Relaxed point defects in Ca3MgSb2N6 (C2/m)

Each is one defect in a periodic cell, named by the atoms that it adds and removes. Nearby atoms may have rearranged, and its site needn't be the most stable one. Unless it was free, the lattice is the bulk crystal's, which may come from another functional.

One interstitial Ca atom (Ca19Mg6N36Sb12, charge +2), loosely relaxed in r2SCAN+rVV10:
73
Lattice="0 -9.7455 0 6.5661 -4.8728 5.4709 -3.7463 0 10.95" pbc="T T T"
Ca 0.073 -9.747 0.104
N 0.903 -8.053 1.578
N 1.088 -4.877 1.567
N 0.906 -1.703 1.578
Sb -0.919 -8.121 2.738
Sb 1.887 -6.518 2.749
Mg -0.914 -4.874 2.738
Sb 1.887 -3.233 2.748
Sb -0.919 -1.627 2.739
Mg 1.898 -9.746 2.756
N 2.864 -11.433 3.941
N -0.078 -9.744 3.897
N 2.864 -8.053 3.942
N 0.061 -6.553 3.908
N 2.786 -4.871 3.913
N 0.061 -3.186 3.908
Ca 3.756 -9.746 5.438
Ca 0.947 -11.308 5.453
Ca 6.514 -11.346 5.519
Ca -1.856 -9.745 5.485
Ca 0.944 -8.185 5.451
Ca 6.51 -8.146 5.518
Ca 3.727 -6.478 5.537
Ca -1.809 -6.421 5.455
Ca 0.968 -4.874 5.463
Ca -1.811 -3.325 5.453
Ca 3.724 -3.269 5.537
N 4.661 -11.428 7.036
N 1.97 -9.749 7.016
N -0.983 -8.06 6.999
N 4.661 -8.073 7.035
N 4.767 -4.877 7.039
N -0.983 -1.695 6.999
N 1.832 -6.57 7.053
N -0.838 -4.875 7.074
N 1.834 -3.186 7.053
Sb 2.839 -11.336 8.164
Mg -0.01 -9.747 8.179
Sb 2.839 -8.157 8.161
Sb 0.003 -6.538 8.179
Mg 2.841 -4.874 8.187
Sb 0.003 -3.209 8.177
N 0.964 -11.398 9.335
N -1.98 -9.744 9.327
N 0.965 -8.089 9.334
N -1.872 -6.628 9.32
N -1.872 -3.11 9.321
N 3.842 -12.904 9.356
N 3.674 -9.743 9.367
N 3.843 -6.579 9.355
N 0.826 -4.871 9.479
Ca -1.366 -4.868 10.521
Ca 2.068 -12.832 10.738
Ca 2.076 -6.66 10.734
Ca -0.941 -11.302 10.928
Ca 1.857 -9.747 10.938
Ca -0.943 -8.191 10.925
Ca 0.709 -4.881 11.844
N 2.771 -11.444 12.495
N 0.09 -9.751 12.542
N 2.768 -8.056 12.493
N -0.089 -6.73 12.54
N 2.845 -4.88 12.508
N -0.083 -3.032 12.542
Mg 3.673 -9.746 13.562
Sb 3.743 -12.992 13.66
Sb 0.94 -11.345 13.701
Sb 0.939 -8.147 13.7
Sb 3.742 -6.5 13.66
Mg 1.052 -4.867 14.24
N 1.944 -12.893 14.896
N 1.846 -9.743 14.854
N 1.944 -6.59 14.895

One interstitial Mg atom (Ca18Mg7N36Sb12, charge +2), loosely relaxed in r2SCAN+rVV10:
73
Lattice="0 -9.7455 0 6.5661 -4.8728 5.4709 -3.7463 0 10.95" pbc="T T T"
Ca -0.005 -6.444 0.04
Ca -0.007 -3.302 0.041
Ca 0.062 -9.748 0.125
N 1.175 -4.879 1.532
N 0.866 -8.083 1.592
N 0.869 -1.672 1.593
Mg 1.885 -9.746 2.763
Sb 1.771 -6.671 2.82
Sb 1.775 -3.075 2.824
N 2.828 -4.867 3.847
N 2.844 -11.4 3.944
N -0.118 -9.742 3.9
N 2.844 -8.083 3.941
N 0.015 -6.568 3.93
N 0.016 -3.169 3.931
Ca 0.915 -11.285 5.502
Ca 3.756 -9.745 5.492
Ca 0.913 -8.205 5.5
Ca 3.749 -6.466 5.487
Ca 0.963 -4.873 5.455
Ca 3.748 -3.279 5.487
N -0.979 -8.066 7.003
N 1.841 -6.582 7.008
N -0.85 -4.876 7.033
N 4.732 -4.877 7.041
N 1.842 -3.171 7.007
N -0.979 -1.686 7.004
N 4.659 -11.441 7.052
N 1.955 -9.748 7.052
N 4.66 -8.057 7.051
Sb 0.034 -6.528 8.145
Sb 0.034 -3.217 8.144
Sb 5.561 -13.013 8.223
Sb 2.809 -11.36 8.211
Mg -0.002 -9.746 8.2
Mg 5.598 -9.746 8.233
Sb -2.779 -8.102 8.187
Sb 2.809 -8.131 8.21
Sb 5.562 -6.479 8.225
Mg 2.792 -4.873 8.202
Sb -2.78 -1.643 8.189
N -1.854 -6.611 9.318
N 0.873 -4.868 9.338
N -1.852 -3.127 9.319
N 3.767 -12.917 9.381
N 0.973 -11.438 9.36
N -1.97 -9.742 9.357
N 3.671 -9.742 9.375
N 0.971 -8.045 9.359
N 3.767 -6.566 9.381
Ca -1.128 -4.872 10.422
Ca -0.933 -11.304 10.915
Ca 4.677 -11.315 10.939
Ca 1.854 -9.745 10.921
Ca -0.937 -8.189 10.914
Ca 4.674 -8.176 10.94
Ca 1.849 -6.447 10.939
Ca 4.652 -4.873 10.944
Ca 1.85 -3.298 10.938
N 2.766 -11.447 12.495
N 0.085 -9.75 12.549
N 2.764 -8.05 12.495
N -0.06 -6.704 12.491
N 2.866 -4.877 12.542
N -0.052 -3.051 12.493
Mg -0.532 -4.875 12.779
Mg 3.683 -9.746 13.57
Sb 0.962 -11.351 13.689
Sb 0.961 -8.141 13.689
Mg 1.413 -4.868 14.061
N 1.972 -12.868 14.91
N 1.82 -9.742 14.856
N 1.971 -6.615 14.91

One interstitial Mg atom (Ca18Mg7N36Sb12, charge +1, atomic moments summing to 0.8 μB), loosely relaxed in r2SCAN+rVV10:
73
Lattice="0 -9.7455 0 6.5661 -4.8728 5.4709 -3.7463 0 10.95" pbc="T T T"
Ca 0.025 -9.74 0.069
Ca 0.031 -3.335 0.071
N 1.076 -5.034 1.469
N 0.868 -8.108 1.588
N 0.804 -1.587 1.585
Mg 1.877 -9.697 2.754
Sb 1.772 -6.655 2.807
Sb 1.662 -2.904 2.906
N -0.132 -9.727 3.902
N 2.85 -8.096 3.918
N 0.006 -6.577 3.926
N 2.841 -5.011 3.947
N 2.841 -11.307 3.974
N -0.067 -3.093 3.988
Ca 0.962 -4.877 5.437
Ca 3.724 -3.309 5.424
Ca 6.532 -11.364 5.472
Ca 0.901 -11.255 5.55
Ca 3.772 -9.738 5.49
Ca 0.925 -8.199 5.484
Ca 3.768 -6.5 5.491
N 4.638 -11.456 7.031
N -0.961 -8.076 7.004
N 1.84 -6.595 7.009
N -0.846 -4.88 7.028
N 4.706 -4.862 7.035
N 1.836 -3.174 6.997
N -0.974 -1.699 7.025
N 1.959 -9.739 7.054
N 4.666 -8.059 7.075
Sb 0.036 -6.532 8.145
Sb 5.563 -13.005 8.207
Sb 2.813 -11.368 8.2
Mg 5.619 -9.758 8.205
Mg 0.001 -9.747 8.224
Sb -2.768 -8.121 8.186
Sb 2.805 -8.136 8.217
Sb 5.506 -6.436 8.228
Mg 2.781 -4.869 8.183
Sb 0.038 -3.237 8.157
Sb -2.753 -1.657 8.212
N -1.841 -6.62 9.321
N 0.888 -4.878 9.318
N -1.828 -3.162 9.346
N 3.782 -12.916 9.368
N 0.986 -11.443 9.351
N -1.944 -9.746 9.377
N 3.676 -9.748 9.372
N 0.973 -8.048 9.373
N 3.735 -6.55 9.386
Ca -1.07 -4.922 10.494
Ca -0.92 -11.327 10.945
Ca 4.691 -11.315 10.935
Ca 1.865 -9.761 10.925
Ca 4.666 -4.874 10.945
Ca 1.905 -3.312 10.909
Ca -0.935 -8.169 10.955
Ca 4.655 -8.171 10.953
Ca 1.846 -6.434 10.956
N 0.148 -3.064 12.38
N 2.819 -11.44 12.493
N 0.087 -9.732 12.524
N 2.771 -8.052 12.501
N -0.042 -6.57 12.512
N 2.93 -4.905 12.541
Mg -0.713 -4.703 12.905
Sb 0.982 -11.369 13.641
Mg 3.707 -9.756 13.594
Sb 0.964 -8.131 13.686
Mg 1.37 -4.943 13.936
N 1.824 -9.752 14.837
N 1.953 -12.922 14.861
N 1.999 -6.632 14.911

One interstitial Sb atom (Ca18Mg6N36Sb13, charge +5), loosely relaxed in r2SCAN+rVV10:
73
Lattice="0 -9.7455 0 6.5661 -4.8728 5.4709 -3.7463 0 10.95" pbc="T T T"
Ca 0.137 -9.745 0.643
N 0.901 -7.983 1.572
N 0.98 -4.877 1.573
N 0.899 -1.77 1.571
Sb 1.727 -6.529 2.73
Sb 1.73 -3.22 2.73
Mg 1.916 -9.745 2.83
N -0.123 -9.742 3.85
N 2.759 -4.869 3.805
N 2.833 -11.467 3.852
N 2.831 -8.019 3.853
N -0.005 -6.545 3.918
N -0.005 -3.192 3.916
Ca 0.901 -11.31 5.452
Ca 6.496 -11.327 5.458
Ca 3.72 -9.747 5.496
Ca 0.898 -8.181 5.452
Ca 6.49 -8.161 5.458
Ca 3.701 -6.458 5.514
Ca 0.925 -4.872 5.458
Ca 3.706 -3.291 5.51
N -1.009 -8.037 6.947
N -1.013 -1.717 6.949
N 4.615 -11.447 7.03
N 1.898 -9.748 7.008
N 4.615 -8.052 7.029
N 1.807 -6.571 7.001
N -0.87 -4.874 7.02
N 1.809 -3.181 6.999
N 4.685 -4.878 7.061
Sb -2.724 -1.845 8.05
Sb -2.712 -7.9 8.057
Sb 2.758 -11.351 8.166
Mg -0.031 -9.743 8.167
Mg 5.563 -9.746 8.175
Sb 2.759 -8.139 8.166
Sb 0.031 -6.467 8.155
Mg 2.781 -4.872 8.184
Sb 0.032 -3.276 8.153
Sb 5.518 -12.958 8.257
Sb 5.515 -6.533 8.259
N 0.912 -11.442 9.323
N -1.979 -9.73 9.349
N 3.613 -9.744 9.323
N 0.915 -8.042 9.322
N -1.879 -6.529 9.327
N 0.841 -4.868 9.349
N -1.885 -3.202 9.326
N 3.74 -12.902 9.382
N 3.738 -6.579 9.385
Ca 1.859 -6.477 10.825
Ca -1.071 -4.869 10.772
Ca 1.861 -3.266 10.827
Ca 4.67 -11.264 10.869
Ca 1.812 -9.746 10.866
Ca 4.667 -8.228 10.864
Ca -0.96 -8.15 10.874
Ca 4.633 -4.871 10.908
Ca -0.961 -1.593 10.87
N -0.089 -6.517 12.442
N -0.083 -3.243 12.448
N 2.703 -11.414 12.466
N 0.015 -9.75 12.481
N 2.701 -8.089 12.462
N 2.705 -4.882 12.597
Sb 0.64 -4.884 13.435
Mg 3.706 -9.746 13.63
Sb 0.885 -11.313 13.663
Sb 0.882 -8.183 13.661
N 1.794 -12.92 14.798
N 1.755 -9.742 14.819
N 1.776 -6.562 14.793
Mg 2.679 -4.874 14.768

One interstitial Sb atom (Ca18Mg6N36Sb13, charge +3), loosely relaxed in r2SCAN+rVV10:
73
Lattice="0 -9.7455 0 6.5661 -4.8728 5.4709 -3.7463 0 10.95" pbc="T T T"
Ca 0.028 -6.442 0.077
Ca 0.024 -3.302 0.077
Ca 0.09 -9.748 0.21
N 1.431 -4.875 1.451
N 0.857 -8.093 1.625
N 0.862 -1.661 1.623
Mg 1.909 -9.746 2.803
Sb 1.812 -3.004 2.848
Sb 1.809 -6.745 2.85
N 3.005 -4.872 3.686
N -0.144 -9.743 3.908
N 0.04 -6.53 3.922
N 0.039 -3.206 3.919
N 2.829 -11.374 4.041
N 2.827 -8.115 4.042
Ca 0.971 -4.871 5.447
Ca 3.76 -12.992 5.527
Ca 0.904 -11.269 5.499
Ca 3.764 -9.746 5.541
Ca 0.899 -8.221 5.5
Ca 3.76 -6.501 5.527
N -0.992 -8.084 6.975
N 1.842 -6.592 6.983
N -0.879 -4.875 6.995
N 4.717 -4.878 7.038
N 1.844 -3.159 6.981
N -0.991 -1.666 6.974
N 4.682 -11.426 7.081
N 1.95 -9.747 7.07
N 4.683 -8.074 7.08
Sb 0.033 -6.543 8.097
Sb 0.033 -3.198 8.096
Sb 5.549 -13.017 8.233
Sb 2.794 -11.354 8.218
Mg -0.018 -9.745 8.172
Sb 2.793 -8.135 8.217
Sb 5.55 -6.476 8.235
Mg 2.778 -4.872 8.183
Mg 5.521 -9.745 8.315
N 0.859 -4.867 9.237
N 0.955 -11.438 9.346
N -2.02 -9.743 9.343
N 0.952 -8.044 9.345
N -1.871 -6.678 9.267
N -1.866 -3.057 9.269
N 3.747 -12.914 9.378
N 3.648 -9.741 9.398
N 3.746 -6.569 9.378
Ca -1.237 -4.87 10.141
Ca -0.949 -11.27 10.869
Ca 4.657 -11.325 10.937
Ca 1.823 -9.746 10.928
Ca -0.955 -8.22 10.864
Ca 4.654 -8.164 10.94
Ca 1.806 -6.439 10.906
Ca 4.62 -4.873 10.938
Ca 1.804 -3.308 10.909
N 2.731 -11.461 12.483
N 2.729 -8.035 12.484
Sb -0.214 -4.881 12.516
N 0.101 -9.751 12.623
N -0.173 -6.943 12.597
N 2.819 -4.873 12.573
N -0.161 -2.82 12.595
Mg 3.639 -9.749 13.488
Sb 3.768 -12.981 13.633
Sb 3.766 -6.508 13.635
Sb 0.981 -11.306 13.757
Sb 0.979 -8.189 13.757
Mg 1.513 -4.867 14.293
N 1.87 -9.742 14.909
N 1.978 -6.666 14.946
N 1.979 -12.817 14.95

One interstitial Sb atom (Ca18Mg6N36Sb13, charge +4, atomic moments summing to 0.8 μB), loosely relaxed in r2SCAN+rVV10:
73
Lattice="0 -9.7455 0 6.5661 -4.8728 5.4709 -3.7463 0 10.95" pbc="T T T"
Ca 0.144 -9.746 0.534
N 0.877 -8.009 1.586
N 0.972 -4.877 1.581
N 0.876 -1.744 1.583
Sb 1.689 -6.546 2.744
Sb 1.692 -3.202 2.741
Mg 1.909 -9.745 2.812
N 2.662 -4.87 3.825
N 2.832 -11.472 3.858
N -0.121 -9.743 3.855
N 2.831 -8.014 3.858
N -0.026 -6.561 3.926
N -0.025 -3.177 3.923
Ca 0.907 -11.31 5.46
Ca 6.523 -11.297 5.491
Ca 3.724 -9.747 5.493
Ca 0.903 -8.182 5.461
Ca 6.522 -8.191 5.489
Ca 3.733 -6.462 5.487
Ca 0.92 -4.872 5.476
Ca 3.733 -3.286 5.484
N 4.613 -11.446 7.033
N 1.906 -9.749 7.014
N 4.613 -8.053 7.031
N -0.992 -8.038 6.973
N 1.818 -6.57 7
N -0.869 -4.875 7.017
N 4.697 -4.877 7.042
N 1.819 -3.182 6.999
N -0.991 -1.716 6.972
Sb -2.721 -7.922 8.087
Sb -2.724 -1.823 8.078
Sb 5.517 -12.975 8.247
Sb 2.764 -11.356 8.172
Mg -0.028 -9.744 8.165
Mg 5.553 -9.746 8.192
Sb 2.765 -8.135 8.17
Sb 0.03 -6.473 8.159
Sb 5.516 -6.516 8.246
Mg 2.784 -4.872 8.182
Sb 0.03 -3.27 8.157
N 0.923 -11.439 9.333
N 3.621 -9.743 9.328
N 0.925 -8.044 9.331
N -1.849 -6.531 9.32
N 0.854 -4.869 9.346
N -1.852 -3.203 9.319
N 3.739 -12.91 9.377
N -2.083 -9.737 9.383
N 3.739 -6.574 9.377
Ca -1.077 -4.87 10.733
Ca 1.869 -6.468 10.847
Ca 1.868 -3.277 10.848
Ca -0.964 -11.324 10.863
Ca 4.665 -11.277 10.883
Ca 1.822 -9.746 10.878
Ca -0.965 -8.165 10.866
Ca 4.663 -8.214 10.88
Ca 4.655 -4.872 10.912
N -0.165 -6.543 12.411
N -0.167 -3.211 12.41
N 2.717 -11.413 12.453
N 0.028 -9.75 12.496
N 2.716 -8.087 12.451
N 2.848 -4.881 12.52
Sb 0.476 -4.876 13.369
Mg 3.716 -9.745 13.622
Sb 0.919 -11.313 13.687
Sb 0.916 -8.18 13.684
Mg 2.503 -4.872 14.627
N 1.761 -9.743 14.824
N 1.929 -12.779 14.857
N 1.917 -6.706 14.856

One interstitial Sb atom (Ca18Mg6N36Sb13, charge +2, atomic moments summing to 0.7 μB), loosely relaxed in r2SCAN+rVV10:
73
Lattice="0 -9.7455 0 6.5661 -4.8728 5.4709 -3.7463 0 10.95" pbc="T T T"
Ca 0.029 -6.446 0.083
Ca 0.026 -3.299 0.078
Ca 0.101 -9.747 0.219
N 1.507 -4.877 1.475
N 0.867 -8.066 1.638
N 0.872 -1.69 1.636
Mg 1.912 -9.747 2.803
Sb 1.835 -6.651 2.866
Sb 1.841 -3.103 2.858
N -0.128 -9.743 3.909
N 0.018 -6.531 3.921
N 2.814 -4.873 3.93
N 0.02 -3.206 3.919
N 2.835 -11.386 4.032
N 2.83 -8.108 4.04
Ca 0.913 -11.277 5.477
Ca 3.763 -9.747 5.525
Ca 0.908 -8.213 5.481
Ca 3.743 -6.488 5.535
Ca 0.942 -4.872 5.473
Ca 3.741 -3.257 5.535
N -0.984 -8.082 6.971
N 1.839 -6.603 6.992
N -0.917 -4.874 7.01
N 4.732 -4.878 7.046
N 1.839 -3.147 6.989
N -0.984 -1.665 6.969
N 4.677 -11.418 7.079
N 1.951 -9.748 7.064
N 4.679 -8.083 7.077
Sb 0.021 -6.546 8.094
Sb 0.021 -3.192 8.092
Sb 5.575 -13.004 8.232
Sb 2.796 -11.353 8.211
Mg -0.016 -9.744 8.17
Sb 2.795 -8.138 8.209
Sb 5.578 -6.491 8.233
Mg 2.792 -4.872 8.171
Mg 5.507 -9.745 8.327
N 0.86 -4.865 9.191
N 0.953 -11.432 9.344
N 0.952 -8.048 9.343
N -1.882 -6.688 9.265
N -1.878 -3.041 9.266
N 3.754 -12.917 9.372
N -2.01 -9.741 9.351
N 3.638 -9.741 9.401
N 3.756 -6.567 9.37
Ca -1.256 -4.865 10.125
Ca -0.952 -11.273 10.877
Ca 4.656 -11.327 10.94
Ca 1.816 -9.745 10.934
Ca -0.956 -8.211 10.868
Ca 4.654 -8.162 10.942
Ca 1.847 -6.449 10.858
Ca 4.647 -4.872 10.929
Ca 1.837 -3.297 10.867
Sb -0.034 -4.89 12.392
N 2.724 -11.467 12.479
N 2.721 -8.026 12.481
N 0.099 -9.752 12.619
N -0.198 -6.955 12.595
N 2.883 -4.87 12.553
N -0.183 -2.817 12.583
Mg 3.62 -9.747 13.486
Sb 3.761 -12.994 13.634
Sb 3.758 -6.491 13.636
Sb 0.961 -11.321 13.753
Sb 0.961 -8.178 13.757
Mg 1.423 -4.867 14.313
N 1.87 -9.744 14.903
N 1.974 -6.654 14.95
N 1.975 -12.827 14.951

N in place of one Ca atom (Ca17Mg6N37Sb12, charge +1), loosely relaxed in r2SCAN+rVV10:
72
Lattice="0 -9.7455 0 6.5661 -4.8728 5.4709 -3.7463 0 10.95" pbc="T T T"
Ca 0.013 -9.657 0.074
N 0.886 -1.696 1.548
N 0.924 -8.076 1.663
N 1.021 -4.805 1.651
Sb 1.77 -6.449 2.701
Sb -0.939 -1.615 2.745
Mg 1.857 -9.727 2.772
Sb 1.838 -3.233 2.767
N 2.841 -11.423 3.899
N -0.093 -9.74 3.91
N 2.935 -8.066 3.91
N 0.046 -6.542 3.937
N 2.786 -4.846 3.909
N 0.027 -3.142 3.941
Ca 0.972 -8.183 5.446
Ca -1.851 -6.437 5.433
Ca 0.924 -11.295 5.495
Ca 3.821 -9.806 5.537
Ca 6.544 -8.258 5.519
Ca 3.762 -6.437 5.484
Ca 0.957 -4.852 5.464
Ca 3.734 -3.253 5.552
N -0.926 -8.092 6.947
N 1.971 -9.751 7.046
N 4.652 -8.058 7.043
N 1.856 -6.57 7.021
N -0.846 -4.857 7.009
N 4.756 -4.865 7.048
N 4.581 -11.446 7.135
N 1.808 -3.169 7.055
N -1.024 -1.698 7.062
Sb -2.652 -8.101 8.111
Sb 5.625 -12.965 8.198
Sb 2.806 -11.38 8.245
Mg 5.623 -9.764 8.185
Mg 0.028 -9.745 8.202
Sb 2.829 -8.134 8.21
Sb 0.069 -6.492 8.168
Mg -2.724 -4.921 8.162
Mg 2.823 -4.86 8.216
Sb -0.01 -3.254 8.204
N -1.714 -6.585 9.229
N 3.773 -12.937 9.424
N 0.949 -11.43 9.397
N -1.968 -9.715 9.381
N 3.664 -9.728 9.407
N 0.99 -8.044 9.368
N 3.783 -6.564 9.382
N 0.842 -4.865 9.381
N -1.876 -3.189 9.387
Ca -0.975 -11.33 10.927
Ca 1.85 -9.73 10.917
Ca 4.698 -8.171 10.929
Ca -1.078 -8.105 10.924
Ca 1.872 -6.432 10.888
Ca -1.108 -4.956 10.867
Ca 4.672 -4.879 10.922
Ca 1.849 -3.305 10.926
N -0.087 -6.517 12.44
N 2.778 -11.458 12.52
N -0.04 -3.178 12.517
N 0.094 -9.699 12.562
N 2.706 -8.081 12.578
N 2.841 -4.828 12.602
Sb 0.847 -11.376 13.574
Sb 0.837 -7.932 13.574
Mg 0.831 -4.915 13.583
Sb 3.741 -6.496 13.719
N 1.903 -6.559 14.856
N 1.993 -12.55 15.106
N 2.021 -10.302 15.13
N 2.422 -11.424 15.707

N in place of one Ca atom (Ca17Mg6N37Sb12, charge +3), loosely relaxed in r2SCAN+rVV10:
72
Lattice="0 -9.7455 0 6.5661 -4.8728 5.4709 -3.7463 0 10.95" pbc="T T T"
Ca 0.001 -6.422 0.046
N 0.711 -8.658 0.819
N 1.04 -4.904 1.609
N 0.929 -1.781 1.645
Mg 1.797 -9.785 2.637
Mg -0.931 -4.883 2.737
Sb -0.928 -1.635 2.719
Sb 1.984 -6.354 2.842
Sb 1.871 -3.22 2.799
N -0.054 -9.71 3.838
N 2.808 -8.05 3.809
N 0.083 -6.644 3.772
N 2.785 -4.841 3.949
N 2.911 -11.448 3.951
N 0.051 -3.2 3.966
Ca 0.975 -8.173 5.439
Ca 0.965 -11.314 5.464
Ca 3.767 -9.745 5.49
Ca 6.552 -8.091 5.489
Ca -1.842 -6.433 5.456
Ca 3.887 -6.397 5.495
Ca 0.972 -4.846 5.54
Ca 3.843 -3.351 5.518
Ca -1.862 -3.303 5.479
Ca -1.872 -0.027 5.47
N 4.65 -11.477 7.046
N 1.971 -9.747 7.034
N 4.659 -8.069 7.036
N 1.831 -6.578 7.027
N -0.982 -8.094 7.055
N -0.871 -4.876 7.061
N 4.68 -4.911 7.14
N 1.818 -3.156 7.061
N -1.032 -1.634 7.139
Mg 0.141 -9.741 8.133
Sb -2.776 -8.087 8.127
Sb 5.465 -13.066 8.23
Sb 2.791 -11.362 8.216
Sb 2.838 -8.106 8.204
Sb 0.018 -6.486 8.21
Mg 2.779 -4.901 8.224
Sb -0.016 -3.218 8.236
N 3.764 -12.908 9.436
N 0.936 -11.41 9.41
N 3.685 -9.759 9.362
N 0.981 -8.056 9.365
N -1.855 -6.577 9.362
N 3.799 -6.586 9.406
N 0.842 -4.863 9.384
N -1.874 -3.164 9.399
N -2.288 -9.597 9.75
N -3.27 -8.968 10.518
Ca 1.884 -9.754 10.907
Ca -0.828 -8.123 10.908
Ca 1.898 -6.436 10.91
Ca 1.847 -3.299 10.942
Ca -1.059 -11.284 10.977
Ca -0.95 -4.843 10.952
N 0.045 -9.72 12.481
N 2.743 -8.087 12.469
N -0.069 -6.55 12.492
N 2.718 -11.483 12.575
N 2.905 -4.871 12.578
N 0.017 -3.174 12.612
Sb 0.826 -11.232 13.598
Mg 3.741 -9.766 13.695
Sb 0.908 -8.112 13.651
Sb 3.652 -6.6 13.66
Mg 1.01 -4.915 13.726
N 1.784 -9.786 14.826
N 1.871 -6.647 14.781
N 2.275 -13.294 15.265

N in place of one Ca atom (Ca17Mg6N37Sb12, charge -1), loosely relaxed in r2SCAN+rVV10:
72
Lattice="0 -9.7455 0 6.5661 -4.8728 5.4709 -3.7463 0 10.95" pbc="T T T"
Ca -0.002 -3.283 0.055
N 0.909 -8.017 1.638
N 0.995 -4.878 1.562
N 0.902 -1.739 1.64
Mg 1.802 -9.747 2.718
Sb -0.919 -8.143 2.745
Sb -0.917 -1.617 2.749
Sb 1.843 -6.488 2.76
Mg -0.932 -4.881 2.751
Sb 1.863 -3.236 2.758
N 2.903 -11.477 3.931
N -0.044 -9.749 3.948
N 2.854 -8.047 3.941
N 2.725 -4.868 3.871
N 0.038 -6.542 3.951
N 0.035 -3.192 3.952
Ca 4.019 -3.492 5.434
Ca 6.559 -11.397 5.474
Ca 1.005 -11.347 5.472
Ca 3.761 -9.796 5.478
Ca 0.942 -8.173 5.484
Ca -1.867 -6.429 5.481
Ca 3.74 -6.445 5.539
Ca 0.967 -4.853 5.497
Ca -1.867 -3.313 5.477
N 4.655 -11.478 7.031
N 4.654 -8.062 7.037
N -0.972 -8.029 7.017
N -0.934 -1.713 6.993
N 1.967 -9.749 7.053
N 1.835 -6.572 7.057
N -0.845 -4.865 7.069
N 1.863 -3.198 7.058
N 4.734 -4.902 7.218
Sb 2.838 -11.395 8.207
Mg 0.038 -9.725 8.203
Sb 2.829 -8.118 8.225
Sb -0.001 -6.506 8.222
Mg 2.821 -4.875 8.249
Sb 0.038 -3.254 8.225
Sb -2.667 -1.58 8.17
N -1.863 -9.709 9.264
N 3.796 -12.902 9.422
N 0.978 -11.432 9.375
N 3.676 -9.743 9.373
N 0.973 -8.04 9.394
N 3.785 -6.594 9.43
N -1.84 -6.55 9.39
N 0.873 -4.875 9.395
N -1.808 -3.158 9.383
Ca 4.691 -14.609 10.929
Ca 1.843 -9.742 10.916
Ca -1.087 -8.217 10.949
Ca -0.96 -4.859 10.931
Ca 1.864 -3.264 10.94
Ca -1.092 -11.243 10.956
Ca 1.858 -6.45 10.969
N 2.779 -11.384 12.459
N 0.041 -9.736 12.511
N -0.039 -6.558 12.545
N 2.872 -4.875 12.519
N -0.076 -3.151 12.455
N 2.75 -8.012 12.579
Sb 0.927 -11.356 13.641
Mg 0.871 -4.742 13.581
Sb 3.752 -12.989 13.681
Mg 3.74 -9.725 13.69
Sb 0.858 -8.173 13.655
N 1.914 -12.822 14.72
N 1.796 -9.708 14.84
N 2.098 -6.406 14.964
N 1.898 -5.368 15.619

N in place of one Ca atom (Ca17Mg6N37Sb12, charge -3), loosely relaxed in r2SCAN+rVV10:
72
Lattice="0 -9.7455 0 6.5661 -4.8728 5.4709 -3.7463 0 10.95" pbc="T T T"
N 0.999 -4.876 1.611
N 0.92 -7.966 1.734
N 0.925 -1.787 1.745
Mg 1.803 -9.749 2.682
Sb -0.91 -8.138 2.752
Sb 1.864 -6.487 2.793
Mg -0.916 -4.873 2.751
Sb 1.866 -3.265 2.794
Sb -0.91 -1.612 2.756
N 2.753 -4.873 3.933
N 2.887 -11.455 3.981
N -0.061 -9.743 3.957
N 2.885 -8.029 3.981
N 0.02 -6.527 3.999
N 0.017 -3.217 4.002
Ca 0.984 -11.334 5.464
Ca 3.795 -9.742 5.476
Ca 0.981 -8.157 5.467
Ca 3.917 -6.371 5.475
Ca 0.965 -4.874 5.525
Ca 3.917 -3.374 5.477
N 1.968 -9.75 7.037
N -0.948 -8.049 6.986
N 4.663 -8.043 7.049
N -0.953 -1.705 6.987
N 4.661 -11.455 7.051
N 1.854 -6.567 7.054
N -0.877 -4.878 7.055
N 1.852 -3.189 7.051
N 4.752 -4.877 7.159
Sb 2.822 -11.385 8.202
Mg 0.019 -9.747 8.17
Sb 2.822 -8.108 8.202
Sb -0.029 -6.515 8.213
Mg 2.818 -4.873 8.233
Sb -0.029 -3.232 8.21
N -2.073 -9.754 9.311
N 3.781 -12.901 9.406
N 0.955 -11.417 9.353
N 3.657 -9.742 9.362
N 0.951 -8.07 9.355
N -1.845 -6.553 9.387
N 3.78 -6.583 9.408
N 0.839 -4.868 9.372
N -1.844 -3.177 9.382
N -2.678 -9.782 10.529
Ca 4.694 -11.31 10.936
Ca 1.83 -9.745 10.923
Ca 4.692 -8.183 10.935
Ca 1.808 -6.474 10.923
Ca 1.808 -3.278 10.926
Ca -3.716 -3.13 10.942
Ca -1.059 -11.274 10.995
Ca -1.089 -8.229 10.983
Ca -3.724 -6.584 10.95
Ca -0.97 -4.875 10.974
Ca 4.676 -4.872 10.956
N 2.755 -11.402 12.439
N 2.761 -8.094 12.434
N 2.776 -4.879 12.363
N 0.05 -9.749 12.546
N -0.1 -6.596 12.495
N -0.095 -3.173 12.507
Sb 3.651 -12.954 13.608
Sb 3.651 -6.538 13.602
Sb 0.895 -11.359 13.689
Mg 3.725 -9.743 13.689
Sb 0.894 -8.13 13.681
Mg 0.958 -4.872 13.683
N 1.837 -6.626 14.746
N 1.841 -12.855 14.755
N 1.816 -9.738 14.841
